Relaxed structures from a DFT study of the etch step *Ti + *OH + HF(g) + HF(g) → *Ti-F + HF(g) + H2O(g) (HF turning OH into H2O, with a second HF as the proton's relay) on hydroxylated anatase TiO2(001), with 4.7 terminal OH per nm²

They can include metastable forms and reference structures, such as a clean host or a free molecule. Learned potentials proposed many of the starting structures, and made any amorphous part.

A slab (FH11O77Ti36), relaxed in r2SCAN+rVV10 with the first 63 atoms held:
125
Lattice="11.3252 0 0 0 11.3252 0 0 0 25" pbc="T T F"
H 8.209 0.358 6
H 1.219 0.565 6.51
H 5.074 3.08 6.616
O 7.602 0.597 6.709
H 11.316 2.146 6.725
O 0.296 0.587 6.818
O 3.492 0.589 6.821
H 3.692 1.567 6.768
H 7.426 2.144 6.76
O 11.254 3.138 6.788
O 4.137 3.077 6.883
O 7.269 3.125 6.881
O 0.017 5.879 7.621
O 3.733 5.895 7.627
O 7.56 5.909 7.598
O 11.28 9.149 7.622
O 3.805 9.166 7.598
O 7.571 9.197 7.658
Ti 11.31 4.165 8.206
Ti 3.755 10.856 8.22
Ti 7.536 10.867 8.233
Ti 3.772 4.221 8.28
Ti 7.527 4.213 8.252
Ti 11.322 10.812 8.269
Ti -0.001 7.499 8.414
Ti 3.772 7.538 8.405
Ti 7.549 7.511 8.417
O 5.666 11.151 8.643
O 1.909 3.917 8.657
O 9.411 4.004 8.693
O 9.453 11.131 8.65
O 5.644 4.198 8.778
O 5.663 7.532 8.775
O 9.434 7.519 8.785
O 1.884 7.566 8.78
O 1.871 10.9 8.752
O 3.765 3.738 10.233
O 7.541 3.722 10.218
O 11.323 3.737 10.187
O 7.551 11.246 10.197
O 11.315 11.25 10.237
O 3.781 11.277 10.204
O 3.774 7.502 10.328
O 7.546 7.479 10.333
O 11.324 7.494 10.337
Ti 1.874 3.714 10.639
Ti 9.431 3.734 10.633
Ti 5.655 11.305 10.639
Ti 9.438 11.298 10.65
Ti 5.659 3.75 10.664
Ti 1.887 7.501 10.727
Ti 5.658 7.518 10.728
Ti 9.437 7.509 10.728
Ti 1.89 11.271 10.658
O 1.876 1.839 11.058
O 5.665 1.846 11.059
O 9.434 1.844 11.06
O 1.883 5.615 11.093
O 5.657 5.631 11.125
O 9.435 5.617 11.103
O 1.894 9.389 11.119
O 5.66 9.404 11.093
O 9.427 9.398 11.096
O 5.655 11.292 12.618
O 9.44 11.294 12.637
O 1.88 3.717 12.672
O 5.655 3.724 12.695
O 9.437 3.724 12.68
O 1.883 7.503 12.688
O 5.664 7.522 12.691
O 9.43 7.512 12.68
O 1.876 11.29 12.651
Ti 1.88 9.406 13.037
Ti 5.662 9.414 13.026
Ti 9.431 9.415 13.027
Ti 1.881 1.848 13.106
Ti 5.654 1.84 13.094
Ti 9.434 1.867 13.097
Ti 1.874 5.594 13.109
Ti 5.674 5.599 13.12
Ti 9.434 5.606 13.121
O 3.77 9.416 13.424
O 7.547 9.403 13.422
O 11.319 9.378 13.427
O 3.763 1.823 13.538
O 7.553 1.808 13.515
O 11.313 1.81 13.55
O 0.003 5.602 13.546
O 3.775 5.644 13.535
O 7.544 5.607 13.555
O 5.668 1.547 15.019
O 9.44 5.926 15.036
O 1.881 9.444 14.988
O 9.434 9.427 14.979
O 5.657 9.452 14.976
O 1.877 1.672 15.075
O 9.419 1.706 15.093
O 5.644 5.842 15.079
O 1.902 5.853 15.056
Ti 3.772 9.431 15.334
Ti 7.545 9.401 15.344
Ti 11.318 9.393 15.342
Ti 0 1.421 15.529
Ti 3.776 1.421 15.524
Ti 7.551 1.4 15.49
Ti 3.773 6.085 15.477
Ti 7.557 6.073 15.541
Ti 11.322 6.064 15.529
O 0.014 7.785 16.135
O 3.773 7.758 16.08
O 7.527 7.788 16.14
O 3.757 11.056 16.141
O 7.566 11.062 16.123
O 11.301 11.086 16.111
F 3.746 5.022 16.932
O 11.313 5.018 16.924
O 3.918 2.436 16.974
O 7.32 2.482 16.968
H 7.589 4.049 17.03
O 7.613 5.041 16.951
O 0.005 2.449 17.061
H 3.812 3.399 17.092
H 11.317 4.034 17.069
H 6.438 2.417 17.367
H 11.154 2.056 17.921
